Relaxed crystal structures

TiO2 (P42/nmc), relaxed in r2SCAN:
{"group": "P4_2/nmc", "origin": 1, "cell": {"a": 3.367, "c": 5.205}, "sites": [["Ti", "2a", 0, 0, 0], ["O", "4d", 0, 0.5, 0.1626]]}
